Relaxed surfaces of Ga2Al7As9 (P63cm)

Miller indices refer to the conventional cell with roughly a = 6.9 Å, c = 19.6 Å. A slab's termination, or an adsorbate's site, needn't be the most stable one. Unless it was free, the lattice is the bulk crystal's, which may come from another functional.

A (10-10) slab (28 Al, 36 As and 8 Ga atoms), relaxed in r2SCAN+rVV10:
72
Lattice="6.9274 0 0 0 19.6408 0 0 0 23.9424" pbc="T T F"
As 2.18 5.801 6.73
As 4.459 9.024 6.735
As 4.748 15.622 6.73
As 2.469 18.844 6.735
As 6.878 2.436 6.796
As 0.049 12.256 6.796
Al 2.017 3.502 7.41
Al 4.911 13.322 7.41
Ga 0.418 0.188 7.487
Al 4.28 6.728 7.451
Ga 6.509 10.008 7.487
Al 2.647 16.548 7.451
Al 5.828 3.181 8.884
Al 1.173 6.498 8.865
Al 3.477 9.766 8.863
Al 1.099 13.002 8.884
Al 5.755 16.318 8.865
Al 3.451 19.586 8.863
As 3.503 2.408 8.974
As 5.797 5.649 8.992
As 1.153 8.952 9.004
As 3.425 12.228 8.974
As 1.13 15.469 8.992
As 5.775 18.772 9.004
As 2.303 5.686 10.922
As 4.594 8.943 10.921
As 4.624 15.507 10.922
As 2.333 18.764 10.921
As 0.017 2.414 10.952
Al 2.335 3.225 10.993
Al 4.628 6.484 11.009
Ga 6.911 9.767 11.025
As 6.91 12.234 10.952
Al 4.592 13.046 10.993
Al 2.3 16.305 11.009
Ga 0.017 19.588 11.025
Al 5.799 3.225 12.949
Al 1.164 6.484 12.933
Ga 3.447 9.767 12.917
Al 1.129 13.046 12.949
Al 5.763 16.305 12.933
Ga 3.481 19.588 12.917
As 3.481 2.414 12.991
As 5.767 5.686 13.02
As 1.13 8.943 13.022
As 3.447 12.234 12.991
As 1.16 15.507 13.02
As 5.797 18.764 13.022
As 2.334 5.649 14.95
As 4.616 8.952 14.938
As 4.594 15.469 14.95
As 2.311 18.772 14.938
As 0.039 2.408 14.969
As 6.888 12.228 14.969
Al 2.365 3.181 15.058
Al 4.636 6.498 15.078
Al 0.013 9.766 15.079
Al 4.563 13.002 15.058
Al 2.291 16.318 15.078
Al 6.914 19.586 15.079
Ga 3.882 0.188 16.455
Al 5.48 3.502 16.533
Al 0.817 6.728 16.491
Ga 3.046 10.008 16.455
Al 1.447 13.322 16.533
Al 6.111 16.548 16.491
As 3.414 2.436 17.146
As 3.513 12.256 17.146
As 5.644 5.801 17.213
As 0.995 9.024 17.208
As 1.284 15.622 17.213
As 5.932 18.844 17.208

A (20-21) slab (56 Al, 72 As and 16 Ga atoms), relaxed in r2SCAN+rVV10 with the first 54 atoms held:
144
Lattice="6.9274 0 0 3.4637 39.7372 0 0 0 25.4308" pbc="T T F"
Al 4.618 12.34 10.553
Al 8.083 25.583 10.555
Al 6.927 38.839 10.554
As 3.464 1.528 10.925
As 4.618 14.766 10.924
As 8.081 28.006 10.922
Al 5.773 2.33 11.047
Al 2.308 15.574 11.045
Ga 3.464 28.822 11.048
As 5.773 4.756 11.418
As 2.31 17.996 11.418
As 3.464 31.254 11.419
Al 1.153 5.564 11.541
Ga 6.927 18.812 11.542
Al 8.082 32.057 11.542
As 1.156 7.986 11.911
As 6.927 21.244 11.913
As 8.082 34.483 11.912
Al 3.464 8.81 12.037
Al 2.309 22.048 12.036
Al 5.772 35.291 12.037
As 3.464 11.236 12.408
As 2.309 24.473 12.407
As 5.773 37.714 12.404
Al 1.155 12.038 12.53
Al 4.619 25.282 12.528
Ga 3.464 38.53 12.53
As 6.927 1.224 12.902
As 8.082 14.464 12.901
As 4.618 27.704 12.901
Al 2.309 2.028 13.024
Al 5.775 15.272 13.024
Ga 6.927 28.52 13.024
As 2.309 4.454 13.395
As 5.772 17.694 13.394
As 6.927 30.952 13.396
Al 4.619 5.262 13.52
Al 3.464 18.518 13.52
Al 4.618 31.755 13.519
As 4.618 7.684 13.887
As 3.464 20.944 13.89
As 4.618 34.181 13.889
Ga 6.927 8.501 14.013
Al 5.773 21.746 14.013
Al 9.236 34.989 14.011
As 6.927 10.932 14.384
As 5.773 24.172 14.383
As 9.237 37.411 14.383
Al 4.618 11.736 14.507
Al 8.08 24.979 14.507
Ga 6.927 38.228 14.507
As 3.464 0.922 14.878
As 4.618 14.162 14.877
As 8.083 27.402 14.877
As 3.428 2.034 6.838
As 4.668 15.178 6.86
As 8.065 28.345 6.899
As 5.665 5.467 7.277
As 2.473 18.724 7.251
As 3.534 31.912 7.294
Al 5.4 3.072 7.589
Al 2.767 16.334 7.563
Ga 2.971 29.605 7.604
As 8.22 35.225 7.742
As 0.999 8.708 7.754
As 6.833 21.87 7.8
Al 0.838 6.307 8.084
Al 7.319 19.534 8.116
Al 8.377 32.849 8.056
As 3.647 11.874 8.307
As 9.012 25.22 8.268
As 5.973 38.447 8.268
Ga 3.074 9.55 8.62
Al 8.895 22.824 8.561
Al 6.117 36.044 8.576
Al 2.425 2.602 8.948
As 8.044 15.117 8.926
Al 5.655 15.812 8.922
As 4.655 28.338 8.915
As 7.001 1.83 8.957
Al 1.548 12.744 8.992
Al 4.214 25.977 9.033
Al 7.036 29.076 8.951
Ga 3.82 39.148 9.012
As 6.905 31.508 9.431
As 2.352 5.038 9.46
Al 4.669 5.85 9.482
As 5.755 18.249 9.46
Ga 3.43 19.09 9.475
Al 4.583 32.31 9.476
As 3.478 21.519 9.945
As 4.6 34.739 9.926
As 4.642 8.271 9.956
Ga 6.964 9.093 9.984
Al 5.798 22.301 9.967
Al 9.207 35.552 9.976
As 6.933 11.532 10.422
As 5.769 24.728 10.432
As 9.22 37.969 10.428
Al 5.829 1.609 15.103
Al 2.243 14.851 15.086
Al 3.496 28.208 15.074
As 2.283 17.337 15.339
As 5.807 4.134 15.38
As 3.399 30.66 15.373
Al 1.268 4.704 15.625
Ga 6.887 18.116 15.558
Al 8.015 31.487 15.559
As 1.227 7.203 15.77
Ga 3.417 8.217 15.883
As 8.003 33.927 15.863
As 6.874 20.728 15.989
Al 2.398 21.362 16.021
Al 5.695 34.774 16.071
As 3.304 10.662 16.327
As 2.419 23.831 16.286
As 5.688 37.192 16.354
Ga 6.508 28.318 16.537
Al 3.411 38.114 16.531
Al 7.888 11.517 16.581
Al 6.124 14.953 16.599
Al 4.672 24.885 16.563
Al 2.325 1.189 17.028
Ga 3.807 18.116 17.026
Al 7.211 23.24 16.993
As 6.843 0.754 17.113
Al 4.234 4.808 17.073
As 1.267 13.893 17.129
As 4.455 27.22 17.113
Al 4.821 31.638 17.086
Al 6.85 8.049 17.543
As 6.917 30.464 17.499
As 5.928 17.169 17.607
Al 9.414 34.962 17.557
As 2.232 3.714 17.672
Al 5.176 21.404 17.686
Ga 7.154 38.618 17.805
As 4.575 7.255 17.955
Al 4.752 9.754 17.987
As 3.179 20.203 18.054
As 4.606 33.823 18.07
As 7.019 10.225 18.54
As 9.137 37.186 18.469
As 5.539 23.618 18.565
